Relaxed structures: I4/mmm VNi3(101) on P63/mmc Ru(10-10)

6 cells of VNi3(101) on 7 of Ru(10-10), with [11-1] along [0001]; the film is strained by −0.7% and −1.9% in the plane and +1.2% along its normal. The learned potential PET-MAD placed the film on the substrate, for up to three pairs of terminations. DFT then relaxed up to 6 Å on each side of the interface, with the rest of the substrate held and the rest of the film rigid, and the same atoms of each slab alone.

The interface (72 Ni, 70 Ru and 24 V atoms), relaxed in r2SCAN+rVV10:
166
Lattice="0 4.2669 0 -18.8941 0 0 0 0 38.4" pbc="T T F"
Ru -16.194 3.196 7.671
Ru -13.495 3.196 7.671
Ru -10.796 3.196 7.671
Ru -8.097 3.196 7.671
Ru -5.397 3.196 7.671
Ru -2.698 3.196 7.671
Ru 0.001 3.196 7.671
Ru -17.543 1.063 8.333
Ru -14.843 1.063 8.333
Ru -12.144 1.063 8.333
Ru -9.445 1.063 8.333
Ru -6.746 1.063 8.333
Ru -4.047 1.063 8.333
Ru -1.348 1.063 8.333
Ru -17.545 3.199 9.857
Ru -14.846 3.199 9.857
Ru -12.147 3.199 9.857
Ru -9.448 3.199 9.857
Ru -6.749 3.199 9.857
Ru -4.05 3.199 9.857
Ru -1.35 3.199 9.857
Ru -16.195 1.065 10.626
Ru -13.496 1.065 10.626
Ru -10.797 1.065 10.626
Ru -8.098 1.065 10.626
Ru -5.399 1.065 10.626
Ru -2.699 1.065 10.626
Ru 0 1.065 10.626
Ru -16.196 3.2 12.21
Ru -13.497 3.2 12.21
Ru -10.798 3.2 12.21
Ru -8.098 3.2 12.21
Ru -5.399 3.2 12.21
Ru -2.7 3.2 12.21
Ru -0.001 3.2 12.21
Ru -1.353 1.067 12.95
Ru -17.543 1.063 12.971
Ru -14.843 1.067 12.975
Ru -12.139 1.068 12.98
Ru -9.439 1.063 12.986
Ru -6.754 1.064 12.97
Ru -4.047 1.066 12.964
Ru -12.119 3.211 14.539
Ru -6.759 3.188 14.518
Ru -4.032 3.208 14.529
Ru -1.358 3.201 14.52
Ru -17.53 3.185 14.55
Ru -14.843 3.199 14.557
Ru -9.42 3.19 14.557
Ru -18.883 1.044 15.254
Ru -16.188 1.067 15.319
Ru -13.489 1.075 15.304
Ru -10.774 1.069 15.313
Ru -5.398 1.067 15.279
Ru -2.685 1.079 15.292
Ru -8.066 1.04 15.353
Ru -18.889 3.207 16.798
Ru -10.8 3.157 16.837
Ru -5.397 3.216 16.758
Ru -2.69 3.206 16.836
Ru -13.493 3.274 16.835
Ru -16.179 3.147 16.927
Ru -8.075 3.168 16.863
Ru -17.548 0.98 17.559
Ru -4.038 1.095 17.59
Ru -1.29 1.123 17.619
Ru -12.197 1.2 17.644
Ru -9.474 0.922 17.745
Ru -14.854 1.041 17.654
Ru -6.64 1.099 17.782
V -5.102 3.101 19.046
V -18.071 2.622 19.078
V -14.399 3.005 19.051
V -11.545 3.871 19.102
V -8.471 2.391 19.169
V -2.296 4.191 19.215
Ni -16.427 4.099 19.516
Ni -10.741 1.935 19.841
Ni -7.255 4.11 19.807
Ni -13.614 0.861 19.915
Ni -4.371 0.919 20.038
Ni -1.295 2.252 19.964
Ni -0.014 0.248 20.352
Ni -9.588 0.007 20.541
Ni -15.963 1.8 20.587
Ni -6.531 1.863 20.641
Ni -3.458 3.006 20.848
Ni -12.802 2.945 20.852
Ni -2.443 0.885 21.54
Ni -8.759 2.217 21.526
Ni -18.191 2.357 21.481
Ni -14.994 3.831 21.484
Ni -11.858 0.806 21.562
Ni -5.599 3.857 21.571
V -17.219 0.194 22.147
V -7.795 0.14 22.254
V -14.115 1.616 22.289
V -4.657 1.646 22.348
V -10.883 2.999 22.27
V -1.45 3.083 22.261
Ni -0.51 0.918 23.031
Ni -16.295 2.334 23.031
Ni -9.98 0.858 23.079
Ni -6.853 2.306 23.07
Ni -13.15 3.751 23.112
Ni -3.693 3.781 23.126
Ni -18.476 3.063 23.848
Ni -15.366 0.199 23.85
Ni -5.915 0.187 23.889
Ni -12.192 1.621 23.864
Ni -2.723 1.643 23.867
Ni -9.043 3.023 23.869
Ni -17.549 0.914 24.66
Ni -8.102 0.914 24.66
Ni -14.4 2.337 24.66
Ni -4.953 2.337 24.66
Ni -11.251 3.759 24.66
Ni -1.804 3.759 24.66
V -13.46 0.214 25.45
V -4.013 0.214 25.45
V -10.31 1.637 25.45
V -0.864 1.637 25.45
V -16.609 3.059 25.45
V -7.162 3.059 25.45
Ni -15.668 0.934 26.215
Ni -6.22 0.934 26.215
Ni -12.518 2.356 26.215
Ni -3.071 2.356 26.215
Ni -18.817 3.778 26.215
Ni -9.37 3.778 26.215
Ni -11.579 0.236 27.007
Ni -2.132 0.236 27.007
Ni -17.877 1.658 27.007
Ni -8.43 1.658 27.007
Ni -14.728 3.081 27.007
Ni -5.281 3.081 27.007
Ni -13.786 0.95 27.767
Ni -4.339 0.95 27.767
Ni -10.637 2.372 27.767
Ni -1.19 2.372 27.767
Ni -16.935 3.794 27.767
Ni -7.488 3.794 27.767
V -9.691 0.24 28.633
V -0.244 0.24 28.633
V -15.989 1.662 28.633
V -6.542 1.662 28.633
V -12.84 3.085 28.633
V -3.393 3.085 28.633
Ni -11.908 0.976 29.342
Ni -2.461 0.976 29.342
Ni -18.206 2.399 29.342
Ni -8.759 2.399 29.342
Ni -15.057 3.821 29.342
Ni -5.61 3.821 29.342
Ni -17.256 0.259 30.147
Ni -7.809 0.259 30.147
Ni -14.107 1.681 30.147
Ni -4.66 1.681 30.147
Ni -10.958 3.103 30.147
Ni -1.511 3.103 30.147
Ni -10.015 0.962 30.774
Ni -0.568 0.962 30.774
Ni -16.313 2.385 30.774
Ni -6.866 2.385 30.774
Ni -13.164 3.807 30.774
Ni -3.717 3.807 30.774

The strained slab of I4/mmm VNi3(101) alone (72 Ni and 24 V atoms), relaxed in r2SCAN+rVV10:
96
Lattice="0 4.2669 0 -18.8941 0 0 0 0 25.6" pbc="T T F"
V -11.537 0.214 7.05
V -2.091 0.217 7.05
V -17.835 1.637 7.05
V -8.389 1.64 7.05
V -14.687 3.061 7.05
V -5.239 3.059 7.05
Ni -13.709 0.849 7.632
Ni -4.263 0.848 7.632
Ni -10.561 2.271 7.633
Ni -1.113 2.272 7.632
Ni -16.859 3.693 7.632
Ni -7.411 3.694 7.632
Ni -9.615 0.141 8.417
Ni -0.169 0.142 8.418
Ni -15.914 1.564 8.417
Ni -6.468 1.564 8.418
Ni -12.766 2.987 8.418
Ni -3.317 2.986 8.417
Ni -11.835 0.881 9.248
Ni -2.389 0.881 9.248
Ni -18.133 2.304 9.248
Ni -8.687 2.304 9.248
Ni -14.985 3.726 9.248
Ni -5.537 3.726 9.248
V -17.195 0.18 10.061
V -7.748 0.18 10.062
V -14.046 1.602 10.062
V -4.599 1.603 10.061
V -10.897 3.025 10.061
V -1.45 3.024 10.062
Ni -9.954 0.9 10.832
Ni -0.507 0.9 10.832
Ni -16.252 2.322 10.832
Ni -6.805 2.322 10.832
Ni -13.103 3.744 10.832
Ni -3.656 3.744 10.832
Ni -15.311 0.199 11.613
Ni -5.864 0.199 11.613
Ni -12.162 1.621 11.613
Ni -2.715 1.621 11.613
Ni -18.46 3.043 11.613
Ni -9.013 3.043 11.613
Ni -17.515 0.912 12.419
Ni -8.068 0.912 12.419
Ni -14.367 2.335 12.419
Ni -4.919 2.335 12.419
Ni -11.217 3.757 12.419
Ni -1.77 3.757 12.419
V -13.426 0.212 13.21
V -3.979 0.212 13.21
V -10.277 1.634 13.21
V -0.83 1.634 13.21
V -16.575 3.057 13.21
V -7.128 3.057 13.21
Ni -15.634 0.932 13.975
Ni -6.187 0.932 13.975
Ni -12.485 2.354 13.975
Ni -3.038 2.354 13.975
Ni -18.783 3.776 13.975
Ni -9.336 3.776 13.975
Ni -11.545 0.234 14.767
Ni -2.098 0.234 14.767
Ni -17.843 1.656 14.767
Ni -8.396 1.656 14.767
Ni -14.694 3.079 14.767
Ni -5.247 3.079 14.767
Ni -13.753 0.948 15.526
Ni -4.306 0.948 15.526
Ni -10.604 2.37 15.526
Ni -1.157 2.37 15.526
Ni -16.902 3.792 15.526
Ni -7.455 3.792 15.526
V -9.658 0.238 16.393
V -0.211 0.238 16.393
V -15.956 1.66 16.393
V -6.509 1.66 16.393
V -12.807 3.083 16.393
V -3.36 3.083 16.393
Ni -11.874 0.974 17.102
Ni -2.427 0.974 17.102
Ni -18.172 2.397 17.102
Ni -8.726 2.397 17.102
Ni -15.024 3.819 17.102
Ni -5.576 3.819 17.102
Ni -17.223 0.257 17.907
Ni -7.776 0.257 17.907
Ni -14.074 1.679 17.907
Ni -4.627 1.679 17.907
Ni -10.925 3.101 17.907
Ni -1.478 3.101 17.907
Ni -9.981 0.96 18.534
Ni -0.534 0.96 18.534
Ni -16.279 2.383 18.534
Ni -6.832 2.383 18.534
Ni -13.13 3.805 18.534
Ni -3.683 3.805 18.534

The interface (72 Ni, 70 Ru and 24 V atoms), relaxed in r2SCAN+rVV10:
166
Lattice="0 4.2669 0 -18.8941 0 0 0 0 38.4" pbc="T T F"
Ru -16.194 3.196 7.645
Ru -13.495 3.196 7.645
Ru -10.796 3.196 7.645
Ru -8.097 3.196 7.645
Ru -5.397 3.196 7.645
Ru -2.698 3.196 7.645
Ru 0.001 3.196 7.645
Ru -17.543 1.063 8.306
Ru -14.843 1.063 8.306
Ru -12.144 1.063 8.306
Ru -9.445 1.063 8.306
Ru -6.746 1.063 8.306
Ru -4.047 1.063 8.306
Ru -1.348 1.063 8.306
Ru -17.545 3.199 9.83
Ru -14.846 3.199 9.83
Ru -12.147 3.199 9.83
Ru -9.448 3.199 9.83
Ru -6.749 3.199 9.83
Ru -4.05 3.199 9.83
Ru -1.35 3.199 9.83
Ru -16.195 1.065 10.6
Ru -13.496 1.065 10.6
Ru -10.797 1.065 10.6
Ru -8.098 1.065 10.6
Ru -5.399 1.065 10.6
Ru -2.699 1.065 10.6
Ru 0 1.065 10.6
Ru -16.196 3.2 12.184
Ru -13.497 3.2 12.184
Ru -10.798 3.2 12.184
Ru -8.098 3.2 12.184
Ru -5.399 3.2 12.184
Ru -2.7 3.2 12.184
Ru -0.001 3.2 12.184
Ru -9.442 1.063 12.944
Ru -6.741 1.07 12.932
Ru -4.049 1.069 12.944
Ru -17.553 1.065 12.963
Ru -14.85 1.071 12.955
Ru -12.155 1.066 12.951
Ru -1.341 1.062 12.965
Ru -17.557 3.204 14.543
Ru -14.837 3.208 14.521
Ru -12.154 3.197 14.534
Ru -9.462 3.191 14.513
Ru -6.743 3.202 14.517
Ru -4.052 3.215 14.519
Ru -1.332 3.18 14.557
Ru -10.789 1.047 15.227
Ru -8.095 1.068 15.22
Ru -18.89 1.046 15.332
Ru -16.199 1.081 15.256
Ru -13.48 1.079 15.267
Ru -5.425 1.06 15.254
Ru -2.705 1.065 15.264
Ru -16.202 3.249 16.732
Ru -13.483 3.227 16.837
Ru -10.773 3.182 16.818
Ru -8.07 3.162 16.804
Ru -5.429 3.239 16.831
Ru -2.738 3.188 16.796
Ru -0.013 3.131 16.885
Ru -9.417 0.992 17.458
Ru -12.095 1.087 17.547
Ru -4.098 1.224 17.512
Ru -1.475 0.899 17.623
Ru -6.788 1.047 17.623
Ru -14.871 1.141 17.629
Ru -17.529 1.051 17.753
Ni -6.76 3.121 19.031
Ni -16.222 3.075 19.107
Ni -10.226 2.236 19.213
Ni -3.632 3.965 19.171
Ni -13.363 4.243 19.214
Ni -0.432 2.172 19.268
V -8.904 4.074 19.48
V -18.324 4.108 19.64
V -2.772 1.973 19.659
V -12.47 2.221 19.662
V -5.735 0.898 19.757
V -15.43 0.899 19.906
Ni -11.243 0.147 20.431
Ni -1.688 0.044 20.497
Ni -8.099 1.743 20.516
Ni -17.519 1.755 20.715
Ni -5 2.951 20.702
Ni -14.501 2.98 20.775
Ni -3.969 0.822 21.412
Ni -13.457 0.873 21.45
Ni -7.167 3.808 21.358
Ni -10.334 2.321 21.469
Ni -0.883 2.259 21.513
Ni -16.638 3.806 21.481
Ni -9.367 0.211 22.103
Ni -18.822 0.16 22.199
Ni -6.254 1.618 22.201
Ni -12.523 3.038 22.186
Ni -3.075 3 22.177
Ni -15.685 1.623 22.296
V -11.545 0.902 22.937
V -8.442 2.336 22.948
V -2.123 0.877 22.966
V -17.904 2.314 23.039
V -5.309 3.74 22.997
V -14.729 3.759 23.047
Ni -16.947 0.184 23.809
Ni -7.503 0.186 23.753
Ni -13.761 1.617 23.782
Ni -4.343 1.602 23.757
Ni -10.632 3.046 23.776
Ni -1.205 3.031 23.794
Ni -9.696 0.904 24.578
Ni -0.249 0.904 24.578
Ni -15.994 2.326 24.578
Ni -6.547 2.326 24.578
Ni -12.845 3.749 24.578
Ni -3.398 3.749 24.578
Ni -15.055 0.204 25.371
Ni -5.608 0.204 25.371
Ni -11.906 1.627 25.371
Ni -2.459 1.627 25.371
Ni -18.204 3.049 25.371
Ni -8.757 3.049 25.371
V -17.262 0.922 26.146
V -7.815 0.922 26.146
V -14.113 2.345 26.146
V -4.666 2.345 26.146
V -10.964 3.767 26.146
V -1.516 3.767 26.146
Ni -13.173 0.222 26.939
Ni -3.725 0.222 26.939
Ni -10.024 1.645 26.939
Ni -0.577 1.645 26.939
Ni -16.322 3.067 26.939
Ni -6.874 3.067 26.939
Ni -15.378 0.935 27.702
Ni -5.931 0.935 27.702
Ni -12.229 2.357 27.702
Ni -2.782 2.357 27.702
Ni -18.527 3.78 27.702
Ni -9.08 3.78 27.702
Ni -11.286 0.227 28.471
Ni -1.839 0.227 28.471
Ni -17.584 1.649 28.471
Ni -8.137 1.649 28.471
Ni -14.435 3.071 28.471
Ni -4.988 3.071 28.471
V -13.496 0.956 29.367
V -4.049 0.956 29.367
V -10.347 2.379 29.367
V -0.9 2.379 29.367
V -16.645 3.801 29.367
V -7.198 3.801 29.367
Ni -18.837 0.219 29.996
Ni -9.39 0.219 29.996
Ni -15.688 1.641 29.996
Ni -6.24 1.641 29.996
Ni -12.539 3.063 29.996
Ni -3.091 3.063 29.996
Ni -11.598 0.922 30.797
Ni -2.151 0.922 30.797
Ni -17.896 2.344 30.797
Ni -8.449 2.344 30.797
Ni -14.747 3.767 30.797
Ni -5.3 3.767 30.797

The strained slab of I4/mmm VNi3(101) alone (72 Ni and 24 V atoms), relaxed in r2SCAN+rVV10:
96
Lattice="0 4.2669 0 -18.8941 0 0 0 0 25.6" pbc="T T F"
Ni -13.193 0.233 6.939
Ni -3.745 0.233 6.939
Ni -10.043 1.655 6.939
Ni -0.597 1.655 6.939
Ni -16.341 3.078 6.939
Ni -6.894 3.077 6.939
V -15.383 0.916 7.715
V -5.936 0.915 7.715
V -12.234 2.338 7.715
V -2.787 2.338 7.715
V -18.532 3.76 7.715
V -9.085 3.76 7.715
Ni -11.274 0.171 8.399
Ni -1.827 0.172 8.399
Ni -17.572 1.594 8.399
Ni -8.125 1.594 8.399
Ni -14.423 3.016 8.399
Ni -4.976 3.016 8.399
Ni -13.49 0.907 9.229
Ni -4.043 0.907 9.229
Ni -10.341 2.329 9.229
Ni -0.894 2.329 9.229
Ni -16.639 3.752 9.229
Ni -7.192 3.752 9.229
Ni -18.846 0.202 10.03
Ni -9.399 0.202 10.03
Ni -15.697 1.624 10.03
Ni -6.25 1.624 10.03
Ni -12.548 3.046 10.03
Ni -3.101 3.046 10.03
V -11.601 0.91 10.832
V -2.154 0.91 10.832
V -17.899 2.332 10.832
V -8.452 2.332 10.832
V -14.75 3.755 10.832
V -5.303 3.755 10.832
Ni -16.955 0.2 11.602
Ni -7.508 0.2 11.602
Ni -13.806 1.623 11.602
Ni -4.359 1.623 11.602
Ni -10.657 3.045 11.602
Ni -1.21 3.045 11.602
Ni -9.716 0.922 12.404
Ni -0.269 0.922 12.404
Ni -16.014 2.344 12.404
Ni -6.567 2.344 12.404
Ni -12.865 3.766 12.404
Ni -3.418 3.766 12.404
Ni -15.075 0.222 13.196
Ni -5.627 0.222 13.196
Ni -11.925 1.644 13.196
Ni -2.478 1.644 13.196
Ni -18.224 3.067 13.196
Ni -8.777 3.067 13.196
V -17.281 0.94 13.971
V -7.834 0.94 13.971
V -14.132 2.362 13.971
V -4.685 2.362 13.971
V -10.983 3.785 13.971
V -1.536 3.785 13.971
Ni -13.192 0.24 14.765
Ni -3.745 0.24 14.765
Ni -10.043 1.662 14.765
Ni -0.596 1.662 14.765
Ni -16.341 3.085 14.765
Ni -6.894 3.085 14.765
Ni -15.398 0.953 15.527
Ni -5.951 0.953 15.527
Ni -12.249 2.375 15.527
Ni -2.802 2.375 15.527
Ni -18.547 3.797 15.527
Ni -9.1 3.797 15.527
Ni -11.306 0.245 16.297
Ni -1.859 0.245 16.297
Ni -17.604 1.667 16.297
Ni -8.157 1.667 16.297
Ni -14.455 3.089 16.297
Ni -5.008 3.089 16.297
V -13.515 0.974 17.193
V -4.069 0.974 17.193
V -10.367 2.396 17.193
V -0.919 2.396 17.193
V -16.665 3.819 17.193
V -7.218 3.819 17.193
Ni -18.856 0.237 17.821
Ni -9.409 0.237 17.821
Ni -15.707 1.659 17.821
Ni -6.26 1.659 17.821
Ni -12.558 3.081 17.821
Ni -3.111 3.081 17.821
Ni -11.618 0.94 18.622
Ni -2.171 0.94 18.622
Ni -17.916 2.362 18.622
Ni -8.469 2.362 18.622
Ni -14.767 3.784 18.622
Ni -5.32 3.784 18.622

The interface (72 Ni, 70 Ru and 24 V atoms), relaxed in r2SCAN+rVV10:
166
Lattice="0 4.2669 0 -18.8941 0 0 0 0 38.4" pbc="T T F"
Ru -16.194 3.196 7.669
Ru -13.495 3.196 7.669
Ru -10.796 3.196 7.669
Ru -8.097 3.196 7.669
Ru -5.397 3.196 7.669
Ru -2.698 3.196 7.669
Ru 0.001 3.196 7.669
Ru -17.543 1.063 8.33
Ru -14.843 1.063 8.33
Ru -12.144 1.063 8.33
Ru -9.445 1.063 8.33
Ru -6.746 1.063 8.33
Ru -4.047 1.063 8.33
Ru -1.348 1.063 8.33
Ru -17.545 3.199 9.854
Ru -14.846 3.199 9.854
Ru -12.147 3.199 9.854
Ru -9.448 3.199 9.854
Ru -6.749 3.199 9.854
Ru -4.05 3.199 9.854
Ru -1.35 3.199 9.854
Ru -16.195 1.065 10.623
Ru -13.496 1.065 10.623
Ru -10.797 1.065 10.623
Ru -8.098 1.065 10.623
Ru -5.399 1.065 10.623
Ru -2.699 1.065 10.623
Ru 0 1.065 10.623
Ru -16.196 3.2 12.208
Ru -13.497 3.2 12.208
Ru -10.798 3.2 12.208
Ru -8.098 3.2 12.208
Ru -5.399 3.2 12.208
Ru -2.7 3.2 12.208
Ru -0.001 3.2 12.208
Ru -17.542 1.063 12.956
Ru -14.847 1.07 12.975
Ru -12.142 1.069 12.995
Ru -9.46 1.069 12.984
Ru -6.748 1.074 12.974
Ru -4.053 1.067 12.954
Ru -1.347 1.056 12.954
Ru -17.548 3.186 14.542
Ru -6.734 3.224 14.545
Ru -4.057 3.199 14.537
Ru -1.351 3.174 14.534
Ru -14.843 3.221 14.551
Ru -12.134 3.19 14.587
Ru -9.466 3.208 14.562
Ru -2.707 1.055 15.249
Ru -18.889 1.056 15.276
Ru -16.215 1.072 15.297
Ru -13.505 1.067 15.321
Ru -8.092 1.09 15.298
Ru -5.379 1.086 15.302
Ru -10.8 1.068 15.387
Ru -8.087 3.255 16.74
Ru 0.002 3.115 16.849
Ru -13.526 3.172 16.828
Ru -5.365 3.235 16.847
Ru -2.698 3.184 16.77
Ru -16.222 3.258 16.8
Ru -10.79 3.199 16.922
Ru -1.344 0.941 17.49
Ru -17.642 0.938 17.634
Ru -3.93 1.106 17.625
Ru -6.75 1.177 17.603
Ru -14.935 1.265 17.619
Ru -12.3 0.913 17.654
Ru -9.345 1.092 17.711
Ni -17.299 2.933 19.014
Ni -2.12 2.429 19.112
Ni -8.213 2.97 19.083
Ni -14.482 3.815 19.097
Ni -11.228 2.125 19.244
Ni -5.355 4.188 19.18
Ni -0.457 3.999 19.435
Ni -10.262 4.132 19.633
Ni -16.588 0.771 19.846
Ni -13.545 1.805 19.808
Ni -7.464 0.816 19.897
Ni -4.313 2.18 19.861
V -3.075 0.127 20.107
V -0.085 1.722 20.422
V -12.554 4.023 20.441
V -9.503 1.721 20.685
V -15.714 2.762 20.685
V -6.439 2.846 20.652
Ni -14.8 0.628 21.448
Ni -5.411 0.741 21.42
Ni -2.315 2.164 21.397
Ni -17.922 3.631 21.368
Ni -11.744 2.026 21.508
Ni -8.558 3.685 21.478
Ni -1.291 0.031 21.991
Ni -17.064 1.446 22.189
Ni -13.88 2.79 22.208
Ni -4.457 2.893 22.175
Ni -10.769 4.215 22.154
Ni -7.6 1.481 22.259
Ni -3.489 0.738 22.927
Ni -0.376 2.172 22.909
Ni -12.957 0.665 22.992
Ni -9.816 2.137 23.017
Ni -16.113 3.576 22.998
Ni -6.66 3.612 23.005
V -18.346 0.026 23.726
V -15.173 1.439 23.75
V -5.675 1.482 23.74
V -2.559 2.898 23.72
V -8.88 0.021 23.791
V -12.016 2.861 23.773
Ni -11.075 0.742 24.555
Ni -1.627 0.742 24.555
Ni -17.372 2.164 24.555
Ni -7.926 2.164 24.555
Ni -14.223 3.586 24.555
Ni -4.776 3.586 24.555
Ni -16.433 0.043 25.348
Ni -6.986 0.043 25.348
Ni -13.284 1.465 25.348
Ni -3.837 1.465 25.348
Ni -10.135 2.887 25.348
Ni -0.688 2.887 25.348
Ni -18.643 0.762 26.126
Ni -9.196 0.762 26.126
Ni -15.494 2.184 26.126
Ni -6.047 2.184 26.126
Ni -12.345 3.606 26.126
Ni -2.898 3.606 26.126
V -14.553 0.062 26.894
V -5.106 0.062 26.894
V -11.404 1.485 26.894
V -1.956 1.485 26.894
V -17.702 2.907 26.894
V -8.255 2.907 26.894
Ni -16.757 0.775 27.7
Ni -7.31 0.775 27.7
Ni -13.608 2.198 27.7
Ni -4.161 2.198 27.7
Ni -10.459 3.62 27.7
Ni -1.012 3.62 27.7
Ni -12.664 0.062 28.491
Ni -3.217 0.062 28.491
Ni -9.515 1.484 28.491
Ni -0.068 1.484 28.491
Ni -15.813 2.906 28.491
Ni -6.366 2.906 28.491
Ni -14.878 0.79 29.303
Ni -5.431 0.79 29.303
Ni -11.729 2.213 29.303
Ni -2.282 2.213 29.303
Ni -18.027 3.635 29.303
Ni -8.58 3.635 29.303
V -10.775 0.064 30.028
V -1.328 0.064 30.028
V -17.073 1.487 30.028
V -7.626 1.487 30.028
V -13.924 2.909 30.028
V -4.477 2.909 30.028
Ni -12.962 0.728 30.769
Ni -3.515 0.728 30.769
Ni -9.813 2.151 30.769
Ni -0.365 2.151 30.769
Ni -16.111 3.573 30.769
Ni -6.664 3.573 30.769

The strained slab of I4/mmm VNi3(101) alone (72 Ni and 24 V atoms), relaxed in r2SCAN+rVV10:
96
Lattice="0 4.2669 0 -18.8941 0 0 0 0 25.6" pbc="T T F"
Ni -14.559 0.065 6.939
Ni -5.11 0.067 6.939
Ni -11.408 1.489 6.939
Ni -1.963 1.488 6.939
Ni -17.707 2.911 6.939
Ni -8.261 2.909 6.939
Ni -16.773 0.782 7.746
Ni -7.326 0.781 7.746
Ni -13.624 2.204 7.746
Ni -4.177 2.205 7.746
Ni -10.475 3.628 7.746
Ni -1.028 3.627 7.746
V -12.664 0.038 8.371
V -3.217 0.039 8.372
V -9.515 1.461 8.372
V -0.068 1.461 8.371
V -15.813 2.883 8.372
V -6.366 2.882 8.371
Ni -14.869 0.755 9.275
Ni -5.422 0.755 9.275
Ni -11.72 2.178 9.274
Ni -2.273 2.178 9.275
Ni -18.018 3.6 9.275
Ni -8.571 3.6 9.275
Ni -10.776 0.042 10.059
Ni -1.329 0.043 10.059
Ni -17.074 1.465 10.059
Ni -7.627 1.465 10.059
Ni -13.925 2.887 10.059
Ni -4.478 2.887 10.059
Ni -12.982 0.757 10.825
Ni -3.534 0.756 10.825
Ni -9.832 2.179 10.825
Ni -0.385 2.179 10.825
Ni -16.13 3.601 10.825
Ni -6.683 3.601 10.825
V -18.337 0.054 11.599
V -8.89 0.054 11.599
V -15.188 1.476 11.599
V -5.741 1.476 11.599
V -12.039 2.898 11.599
V -2.592 2.898 11.599
Ni -11.096 0.771 12.409
Ni -1.649 0.771 12.409
Ni -17.394 2.193 12.409
Ni -7.947 2.193 12.409
Ni -14.245 3.615 12.409
Ni -4.798 3.615 12.409
Ni -16.454 0.072 13.202
Ni -7.007 0.072 13.202
Ni -13.305 1.494 13.202
Ni -3.858 1.494 13.202
Ni -10.156 2.916 13.202
Ni -0.709 2.916 13.202
Ni -18.664 0.791 13.98
Ni -9.217 0.791 13.98
Ni -15.515 2.213 13.98
Ni -6.068 2.213 13.98
Ni -12.366 3.635 13.98
Ni -2.919 3.635 13.98
V -14.574 0.091 14.748
V -5.127 0.091 14.748
V -11.425 1.514 14.748
V -1.978 1.514 14.748
V -17.723 2.936 14.748
V -8.276 2.936 14.748
Ni -16.778 0.804 15.554
Ni -7.331 0.804 15.554
Ni -13.629 2.227 15.554
Ni -4.182 2.227 15.554
Ni -10.48 3.649 15.554
Ni -1.033 3.649 15.554
Ni -12.685 0.091 16.345
Ni -3.238 0.091 16.345
Ni -9.536 1.513 16.345
Ni -0.089 1.513 16.345
Ni -15.834 2.935 16.345
Ni -6.387 2.935 16.345
Ni -14.899 0.819 17.157
Ni -5.452 0.819 17.157
Ni -11.75 2.242 17.157
Ni -2.303 2.242 17.157
Ni -18.048 3.664 17.157
Ni -8.601 3.664 17.157
V -10.796 0.093 17.882
V -1.349 0.093 17.882
V -17.094 1.516 17.882
V -7.647 1.516 17.882
V -13.945 2.938 17.882
V -4.498 2.938 17.882
Ni -12.983 0.757 18.624
Ni -3.536 0.757 18.624
Ni -9.834 2.179 18.624
Ni -0.387 2.179 18.624
Ni -16.132 3.602 18.624
Ni -6.685 3.602 18.624
